Relaxed crystal structures

LiLaCdAs2 (P3m1), relaxed in r2SCAN:
{"group": "P3m1", "cell": {"a": 4.412, "c": 14.337}, "sites": [["As", "1c", "2/3", "1/3", 0], ["La", "1a", 0, 0, 0.1304], ["As", "1b", "1/3", "2/3", 0.2458], ["Li", "1c", "2/3", "1/3", 0.3069], ["Cd", "1b", "1/3", "2/3", 0.4332], ["As", "1c", "2/3", "1/3", 0.5002], ["Li", "1a", 0, 0, 0.5606], ["Cd", "1c", "2/3", "1/3", 0.6861], ["As", "1a", 0, 0, 0.755], ["La", "1b", "1/3", "2/3", 0.8805]]}

LiLaCdAs2 (P-3m1), relaxed in r2SCAN:
{"group": "P-3m1", "cell": {"a": 4.402, "c": 14.347}, "sites": [["As", "1a", 0, 0, 0], ["As", "1b", 0, 0, 0.5], ["La", "2d", "1/3", "2/3", 0.1249], ["As", "2d", "2/3", "1/3", 0.245], ["Cd", "2c", 0, 0, 0.3182], ["Li", "2d", "2/3", "1/3", 0.4555]]}

La2Cd3As4 (P3m1), relaxed in r2SCAN:
{"group": "P3m1", "cell": {"a": 4.429, "c": 14.387}, "sites": [["As", "1a", 0, 0, 0], ["La", "1b", "1/3", "2/3", 0.1227], ["As", "1c", "2/3", "1/3", 0.2425], ["Cd", "1a", 0, 0, 0.314], ["Cd", "1c", "2/3", "1/3", 0.4886], ["As", "1a", 0, 0, 0.5009], ["Cd", "1a", 0, 0, 0.6857], ["As", "1b", "1/3", "2/3", 0.7573], ["La", "1c", "2/3", "1/3", 0.8751]]}

La2HgCd2As4 (P3m1), relaxed in r2SCAN:
{"group": "P3m1", "cell": {"a": 4.434, "c": 14.412}, "sites": [["As", "1a", 0, 0, 0], ["La", "1b", "1/3", "2/3", 0.1231], ["As", "1c", "2/3", "1/3", 0.2416], ["Cd", "1a", 0, 0, 0.3131], ["Hg", "1c", "2/3", "1/3", 0.4986], ["As", "1a", 0, 0, 0.5009], ["Cd", "1a", 0, 0, 0.6872], ["As", "1b", "1/3", "2/3", 0.7578], ["La", "1c", "2/3", "1/3", 0.8761]]}
